Relaxed structures: Sn3Ti on amorphous Al2O3

The learned potential PET-MAD made the oxide and the electrode by melting and quenching. DFT then relaxed the atoms toward forces of 0.1 eV/Å.

A periodic stack of oxide and electrode (Al58O87Sn37Ti12), relaxed in r2SCAN:
194
Lattice="10.5 0 0 0 10.5 0 0 0 28.0217" pbc="T T T"
O 6.133 3.874 0.196
Al 2.811 6.195 0.159
O 8.948 4.835 0.282
Al 0.202 0.809 0.446
Al 5.675 2.159 0.401
O 6.41 6.359 0.358
O 2.789 4.496 0.532
O 3.907 1.751 0.611
Al 3.44 10.497 0.74
O 1.614 10.161 0.812
O 0.936 6.422 0.891
Al 2.602 2.906 0.982
Al 1.056 8.24 1.005
Al 7.351 5.043 1.118
Al 5.604 7.902 1.069
O 9.692 8.591 1.24
Al 10.073 5.567 1.465
O 4.029 6.959 1.453
O 4.826 9.716 1.54
O 10.093 1.506 1.95
O 6.176 1.666 2.023
O 8.699 6.435 2.27
O 6.572 8.075 2.526
Al 6.229 10.385 2.55
O 8.025 10.133 2.567
O 2.239 2.654 2.714
O 7.269 4.409 2.747
O 0.172 4.451 2.679
O 1.852 8.105 2.652
Al 8.444 8.336 2.663
Al 0.459 2.729 2.941
Al 3.251 6.927 3.072
Al 6.508 2.901 3.309
Al 9.137 0.802 3.43
O 2.646 5.361 3.656
Al 8.011 5.792 3.852
O 7.805 1.952 4.038
O 4.922 3.28 4.078
Al 3.022 3.567 4.144
Al 1.024 8.686 4.08
O 10.161 9.802 4.149
O 5.823 9.96 4.192
O 10.35 1.91 4.341
Al 0.776 5.318 4.286
Al 6.109 8.022 4.341
O 4.22 7.723 4.392
O 8.244 7.775 4.373
O 6.368 6.189 4.58
O 9.465 5.279 4.767
O 0.895 7.079 4.903
O 2.222 9.607 4.968
O 1.397 3.82 5.098
O 3.299 2.136 5.542
Al 3.448 8.564 5.742
O 7.388 3.928 5.805
Al 7.941 2.178 5.871
Al 0.456 2.515 5.918
Al 4.93 2.854 5.895
Al 5.931 10.335 5.925
Al 2.68 0.55 5.978
Al 10.038 10.223 5.976
O 8.518 0.492 6.085
Al 6.329 5.294 6.124
O 6.562 8.645 6.143
O 6.141 1.589 6.227
Al 8.167 7.861 6.189
O 0.946 0.822 6.431
O 4.177 10.066 6.392
Al 9.03 4.823 6.462
O 9.464 3.067 6.626
O 4.9 4.441 6.613
O 9.838 8.521 6.598
Al 0.683 7.25 6.749
O 7.808 6.211 6.788
O 2.425 7.779 6.951
O 10.475 5.703 7.265
Ti 2.764 7.717 8.872
Sn 1.472 2.898 9.213
Sn 3.613 5.057 9.209
Ti 0.555 5.565 9.193
Sn 5.54 7.618 9.855
Sn 0.166 8.361 9.939
Sn 3.132 10.386 9.937
Sn 8.392 6.215 10.113
Sn 7.771 9.581 10.213
Sn 7.61 1.999 10.257
Sn 4.646 2.569 10.316
Ti 9.674 3.76 10.89
Sn 0.326 1.214 11.355
Sn 2.308 6.567 11.476
Ti 1.668 3.861 12.054
Sn 7.337 4.58 12.345
Ti 6.987 7.641 12.333
Ti 1.652 9.252 12.333
Sn 4.424 8.917 12.416
Ti 3.522 1.301 12.539
Ti 10.204 6.258 12.486
Sn 9.353 8.988 12.777
Sn 6.232 0.696 13.019
Sn 4.268 4.474 13.2
Ti 9.749 3.424 13.684
Sn 1.347 1.604 14.206
Ti 3.311 7.01 14.227
Sn 8.817 0.786 14.528
Sn 1.277 5.067 14.688
Sn 8.43 6.19 14.746
Sn 6.128 8.564 14.924
Ti 3.262 9.983 14.949
Sn 0.831 8.302 15.028
Sn 4.495 2.26 15.204
Sn 7.376 3.284 15.436
Sn 5.126 5.768 16.208
Sn 10.388 3.318 16.963
Sn 9.358 10.019 17.099
Sn 1.659 0.62 17.246
Sn 3.51 8.18 17.213
Sn 5.153 0.392 17.496
Sn 1.677 5.854 17.576
Sn 9.131 6.323 17.634
Sn 3.528 3.523 17.791
Sn 6.882 8.443 17.808
Sn 7.726 1.897 18.091
Sn 6.763 4.851 18.492
Sn 3.229 1.117 19.666
Ti 5.535 2.69 19.719
O 3.357 8.56 20.806
O 0.097 2.573 20.927
O 6.36 7.104 21.001
O 1.662 5.173 21.321
Al 5.973 5.172 21.32
O 0.445 9.852 21.293
O 5.739 3.304 21.512
Al 4.724 7.74 21.478
Al 10.287 1.024 21.567
O 4.376 5.889 21.745
O 9.473 7.319 21.663
Al 2.033 9.193 21.712
O 8.73 0.264 21.854
Al 0.48 6.374 21.902
Al 0.795 3.713 21.972
Al 7.719 7.076 22.102
Al 9.437 9.152 22.271
Al 3.19 4.818 22.5
O 1.565 7.606 22.54
O 6.563 0.786 22.849
O 7.171 5.504 22.774
O 5.06 8.911 22.808
O 2.234 3.288 22.867
O 10.417 5.007 23.024
O 7.807 8.546 23.04
Al 5.674 2.316 23.104
O 2.316 10.196 23.196
Al 8.269 1.282 23.399
O 10.209 1.463 23.387
Al 6.582 9.691 23.616
O 4.508 3.783 23.665
O 7.326 2.906 23.82
O 10.248 9.326 23.843
O 4.297 1.252 23.852
Al 4.011 9.905 23.901
O 2.976 5.742 24.076
Al 2.179 7.275 24.146
Al 0.864 0.278 24.238
Al 3.109 2.481 24.195
Al 7.263 4.591 24.317
Al 10.381 5.362 24.732
O 8.039 0.308 24.912
O 3.169 8.49 24.906
O 0.623 6.949 24.992
O 1.714 1.641 25.074
O 5.54 9.699 25.068
Al 4.111 4.862 25.165
O 8.695 5.126 25.265
Al 10.264 8.511 25.38
O 5.952 4.953 25.518
O 3.17 3.465 25.772
O 0.995 9.736 25.908
O 0.421 4.25 26.039
Al 1.576 2.915 26.289
Al 2.541 9.07 26.429
Al 8.091 1.081 26.467
O 9.084 8.076 26.504
O 8.687 2.624 26.638
Al 9.236 4.176 26.698
O 4.004 5.9 26.765
Al 5.657 9.981 26.756
O 3.889 9.996 27.117
O 6.378 1.07 27.191
Al 5.587 5.303 27.225
O 9.207 0.186 27.613
O 2.238 7.886 27.65
Al 8.591 8.999 27.834
O 1.255 2.22 27.917
O 6.702 8.95 27.851

A periodic stack of oxide and electrode (Al58O87Sn37Ti12), relaxed in r2SCAN:
194
Lattice="10.5 0 0 0 10.5 0 0 0 28.0062" pbc="T T T"
O 4.627 2.407 0.137
O 10.23 7.382 0.234
O 3.972 5.316 0.298
O 5.944 10.355 0.285
O 6.78 4.159 0.411
Al 5.824 8.656 0.49
O 0.423 1.655 0.698
Al 5.109 4.022 0.715
Al 0.614 3.429 0.877
O 7.506 8.106 0.898
Al 5.683 1.278 1.161
Al 2.425 5.276 1.177
O 0.467 9.595 1.289
O 4.419 8.303 1.428
Al 7.949 3.595 1.545
O 7.355 1.861 1.824
O 2.178 3.629 1.809
O 9.692 3.966 1.755
O 1.699 6.613 2.027
Al 0.324 7.869 2.003
Al 0.749 0.61 2.139
O 4.806 3.997 2.499
O 4.682 1.384 2.632
O 9.274 7.013 2.683
Al 7.655 7.79 2.743
O 6.127 6.798 2.812
O 2.265 1.025 2.891
Al 3.288 2.745 2.927
Al 8.057 0.775 3.037
O 7.689 4.597 2.967
Al 4.585 7.697 3.019
O 9.841 0.815 3.178
O 7.488 9.595 3.151
Al 6.015 5.074 3.28
Al 9.351 5.324 3.389
Al 3.746 0.232 3.585
O 3.707 6.349 3.762
O 0.971 8.187 3.804
Al 1.895 6.571 3.866
O 0.507 5.406 4.132
O 4.309 9.127 4.076
O 2.723 3.335 4.576
O 7.55 7.658 4.743
O 7.899 1.162 4.783
Al 9.877 0.792 4.993
O 6.07 5.044 5.016
Al 7.568 9.389 4.981
O 3.726 1.013 5.136
O 8.782 5.263 5.228
O 10.237 2.475 5.365
Al 0.269 8.783 5.371
O 9.237 9.671 5.373
O 0.976 10.467 5.567
Al 3.991 5.997 5.668
Al 7.253 6.244 5.706
O 2.237 6.297 5.688
Al 1.32 3.189 5.773
Al 3.838 2.709 5.962
Al 0.513 5.966 5.951
Al 4.719 9.043 5.956
O 6.261 10.036 5.977
Al 9.212 3.778 6.125
O 5.057 7.33 6.066
Al 2.507 0.416 6.325
Al 6.931 1.345 6.326
O 10.425 7.482 6.42
O 5.487 2.352 6.465
O 4.247 4.439 6.546
Al 6.108 4.076 6.631
O 7.736 3.072 6.68
O 0.34 4.39 6.714
O 2.312 2.155 6.834
O 3.387 9.58 6.914
O 6.955 5.569 7.334
Sn 7.728 0.417 9.017
Sn 7.124 6.963 9.046
Sn 2.477 4.189 9.848
Sn 0.836 7.076 9.911
Sn 2.371 0.685 10.241
Sn 10.089 9.881 10.391
Sn 0.01 2.627 10.623
Sn 7.457 3.047 10.593
Sn 5.013 5.822 10.739
Sn 3.365 8.283 10.957
Sn 5.704 10.194 11.004
Sn 8.783 5.807 11.319
Sn 4.551 2.587 11.359
Sn 1.389 5.476 12.428
Ti 2.026 2.815 12.749
Sn 8.46 8.868 12.81
Ti 0.787 8.284 12.872
Ti 0.321 0.671 12.987
Sn 7.953 1.452 13.037
Sn 3.102 0.052 13.32
Ti 9.664 3.69 13.342
Sn 5.891 6.793 13.342
Ti 6.003 10.129 13.943
Sn 3.684 4.153 14.581
Sn 2.925 7.291 14.56
Sn 7.353 4.512 14.849
Sn 10.183 6.383 14.867
Sn 0.826 2.428 15.234
Sn 0.494 9.446 15.323
Sn 5.534 1.835 15.663
Ti 8.47 2.176 15.776
Sn 7.984 9.725 15.938
Ti 5.126 6.135 15.961
Sn 4.532 9.17 16.342
Ti 9.908 4.416 16.907
Sn 7.813 6.743 16.903
Ti 10.093 0.633 17.317
Sn 1.769 6.06 17.583
Ti 7.138 4.011 17.711
Sn 4.241 3.292 17.754
Sn 1.46 2.696 18.042
Sn 1.807 9.614 17.975
Sn 7.27 1.26 18.283
Ti 3.665 7.823 18.804
Sn 8.982 8.918 18.819
Sn 5.433 5.758 18.878
Sn 6.094 9.275 19.07
Ti 9.234 2.947 19.154
Sn 9.452 5.917 19.28
Al 7.234 3.961 20.85
O 3.456 7.849 20.773
O 8.765 3.003 21.037
O 5.289 10.33 21.018
O 1.902 5.085 21.188
O 5.977 2.793 21.603
Al 2.322 6.688 21.552
O 0.706 2.328 21.741
O 0.791 7.583 21.654
Al 4.043 9.295 21.677
O 2.446 10.159 21.762
Al 6.211 1.025 21.919
O 3.109 2.6 22.034
Al 8.753 6.626 21.979
O 10.183 10.482 21.983
O 7.465 5.343 22.101
Al 0.922 9.256 22.065
O 7.908 0.795 22.229
Al 9.512 1.813 22.18
Al 1.671 3.749 22.174
O 8.224 8.246 22.236
Al 2.006 1.252 22.349
Al 4.559 3.41 22.52
O 4.749 5.119 22.576
Al 8.685 9.794 22.753
O 4.538 8.794 23.282
Al 6.261 5.257 23.43
O 2.535 6.812 23.361
O 5.543 0.852 23.539
O 9.69 6.318 23.514
Al 0.81 7.141 23.814
O 0.826 8.897 23.804
O 9.654 2.485 23.875
O 1.515 0.983 24.028
O 1.618 3.881 23.993
Al 4.026 7.274 24.246
O 4.381 3.205 24.329
O 6.811 3.724 24.251
O 5.897 6.712 24.422
O 9.085 10.085 24.472
Al 4.951 9.985 24.694
Al 5.748 2.123 24.824
Al 0.846 2.419 24.924
Al 8.351 3.098 24.918
Al 0.366 10.26 24.873
Al 3.063 4.115 25.069
Al 9.362 6 25.266
O 6.583 9.404 25.382
O 3.655 5.773 25.535
O 3.78 8.707 25.542
O 7.403 1.689 25.594
O 0.528 6.563 25.556
Al 6.638 7.658 25.693
Al 7.982 0.013 25.801
O 4.66 0.961 25.768
O 9.105 4.395 25.772
O 0.061 1.249 26.055
O 8.307 7.246 26.142
O 2.417 2.847 26.181
O 0.868 9.379 26.364
Al 2.56 9.133 26.79
Al 3.502 1.589 26.935
Al 4.025 6.598 27.078
O 5.575 7.458 27.109
O 8.926 9.933 27.232
Al 0.928 6.585 27.251
O 2.489 7.434 27.434
Al 0.248 0.179 27.531
O 2.641 0.21 27.548
Al 8.786 8.198 27.683
O 1.157 4.941 27.939

A periodic stack of oxide and electrode (Al58O87Sn37Ti12), relaxed in r2SCAN:
194
Lattice="10.5 0 0 0 10.5 0 0 0 28.6728" pbc="T T T"
O 8.151 9.671 0.084
O 5.208 0.175 0.345
O 7.661 1.816 0.413
Al 9.383 5.45 0.427
O 5.843 7.729 0.396
Al 2.18 5.6 0.53
Al 4.012 1.536 0.596
Al 4.585 8.995 0.58
O 4.997 2.953 0.737
Al 6.96 0.25 0.761
Al 9.914 9.652 0.843
O 8.764 3.835 0.931
O 10.193 0.986 1.016
O 0.519 5.164 0.993
O 8.352 6.639 1.01
O 1.278 9.547 0.974
O 2.401 7.248 1.108
Al 6.732 3.455 1.208
Al 1.508 0.721 1.433
Al 9.122 2.278 1.724
Al 6.823 6.769 1.69
O 6.012 5.138 1.838
O 3.014 1.612 2.095
O 2.655 4.735 2.167
O 3.978 9.195 2.233
O 9.449 9.222 2.483
O 6.722 10.121 2.453
Al 0.893 4.468 2.627
O 7.517 2.535 2.731
O 0.112 2.817 2.717
Al 4.374 5.027 2.652
Al 2.923 7.783 2.687
O 4.277 6.714 3.219
O 1.097 0.302 3.267
O 7.019 7.63 3.275
Al 5.133 9.954 3.389
Al 7.984 9.251 3.537
Al 3.706 2.347 3.602
Al 0.302 9.265 3.671
O 5.03 1.166 3.818
O 1.598 8.046 3.83
O 4.653 3.809 3.861
Al 0.823 1.845 4.024
O 0.189 5.175 3.985
Al 6.739 1.748 4.105
Al 5.592 7.285 4.359
O 2.228 2.8 4.487
O 7.74 0.378 4.686
O 5.166 8.9 4.723
O 9.404 9.092 4.851
O 5.917 5.865 5.328
O 10.424 1.386 5.417
O 6.595 2.845 5.442
Al 10.265 5.22 5.637
O 2.435 5.925 5.589
Al 1.627 7.45 5.614
Al 2.413 4.204 5.832
Al 5.334 4.151 5.772
Al 9.006 0.414 5.949
O 8.633 4.782 6.109
O 10.495 6.888 6.166
O 1.523 9.04 6.309
O 3.871 3.657 6.488
O 0.726 3.904 6.494
Al 9.349 8.196 6.453
Al 7.25 5.911 6.56
O 7.798 7.511 6.64
Al 7.706 3.358 6.706
Al 0.071 2.33 6.953
O 8.793 2.044 7.081
O 9.631 9.813 7.228
O 6.487 4.479 7.316
Al 0.948 9.922 7.71
O 1.034 1.283 7.962
Sn 3.048 9.323 9.336
Sn 6.078 9.35 9.353
Ti 2.077 1.712 9.629
Sn 3.585 4.145 10.008
Sn 0.088 7.857 10.013
Sn 4.757 1.345 10.189
Sn 8.005 6.099 10.272
Sn 8.894 10.216 10.412
Sn 6.499 3.595 11.137
Sn 2.793 6.848 11.28
Sn 1.298 0.236 11.815
Sn 1.054 3.379 11.754
Sn 6.12 7.736 11.838
Ti 4.065 9.569 11.975
Ti 6.668 0.532 12.131
Sn 10.002 5.97 12.427
Sn 8.95 2.025 12.694
Ti 3.628 2.056 12.929
Sn 4.511 4.76 13.069
Ti 0.964 8.245 13.251
Sn 8.56 9.182 13.256
Ti 3.906 7.442 13.854
Ti 1.831 5.263 14.232
Ti 5.801 9.533 14.18
Ti 0.75 2.017 14.403
Sn 6.003 2.084 14.444
Sn 2.913 10.191 14.452
Sn 6.689 6.776 14.865
Sn 9.474 4.282 15.041
Ti 9.568 7.195 15.085
Ti 8.631 1.604 15.483
Sn 0.078 10.007 15.726
Sn 3.115 2.908 15.804
Ti 1.752 7.792 15.876
Sn 3.826 5.827 16.257
Sn 7.438 9.546 16.484
Sn 4.299 9.482 16.947
Sn 6.923 3.162 17.168
Sn 0.62 5.571 17.21
Sn 0.335 2.477 17.324
Sn 8.394 7.008 17.865
Sn 4.529 1.763 18.103
Sn 5.608 5.564 18.536
Sn 8.396 0.925 18.55
Sn 0.235 9.156 18.6
Sn 2.865 7.568 18.736
Sn 6.08 8.559 19.205
Sn 3.133 3.838 19.605
Sn 1.478 1.297 19.798
O 9.361 5.216 20.331
O 0.083 2.258 21.328
Al 9.969 3.921 21.305
Al 10.079 6.5 21.285
O 0.769 7.768 21.457
O 4.266 3.316 21.701
O 0.554 5.108 22.102
O 8.753 7.377 22.165
O 8.88 0.098 22.334
O 6.657 5.441 22.329
O 2.684 0.707 22.537
Al 9.512 1.645 22.625
O 8.729 3.314 22.56
Al 5.134 4.546 22.571
Al 3.171 2.339 22.662
Al 9.105 9.01 22.883
O 3.779 5.653 22.979
Al 1.456 8.171 22.962
Al 2.002 5.131 23.054
Al 7.34 6.912 23.245
O 3.116 8.685 23.308
Al 7.588 4.316 23.381
O 2.144 3.474 23.615
Al 3.667 10.424 23.741
O 5.685 7.451 23.832
O 0.195 9.081 23.831
O 6.072 3.596 23.909
Al 3.936 7.197 23.868
O 5.377 10.259 23.916
O 1.648 6.637 23.973
O 7.869 8.556 24.089
O 4.026 2.037 24.252
O 9.795 1.706 24.437
O 8.058 5.658 24.453
Al 6.267 8.991 24.584
Al 5.598 2.283 25.043
Al 3.019 3.192 25.294
O 10.492 4.667 25.363
Al 0.069 2.917 25.543
O 7 1.456 25.609
Al 1.158 6.013 25.644
O 3.571 7.4 25.619
Al 0.04 8.961 25.566
O 3.351 10.426 25.623
Al 8.652 1.05 25.716
O 2.66 4.907 25.681
O 10.269 7.215 25.796
Al 8.993 5.947 25.94
O 1.651 2.193 26
O 9.095 9.854 26.168
Al 3.965 8.955 26.319
O 4.569 3.059 26.391
O 5.742 8.746 26.351
Al 2.126 0.622 26.728
O 1.23 9.575 26.719
O 9.359 2.339 26.786
Al 3.475 6.004 26.805
O 7.865 7.23 26.838
O 5.251 5.842 26.966
Al 6.19 7.251 27.302
O 9.103 4.97 27.424
O 1.798 6.603 27.411
Al 8.716 8.619 27.474
Al 8.356 3.324 27.848
Al 5.033 4.093 27.79
O 3.427 8.782 27.973
O 6.755 3.971 28.063
O 3.468 4.875 28.274
Al 1.584 8.316 28.319
O 10.201 8.269 28.343
O 2.536 1.099 28.398
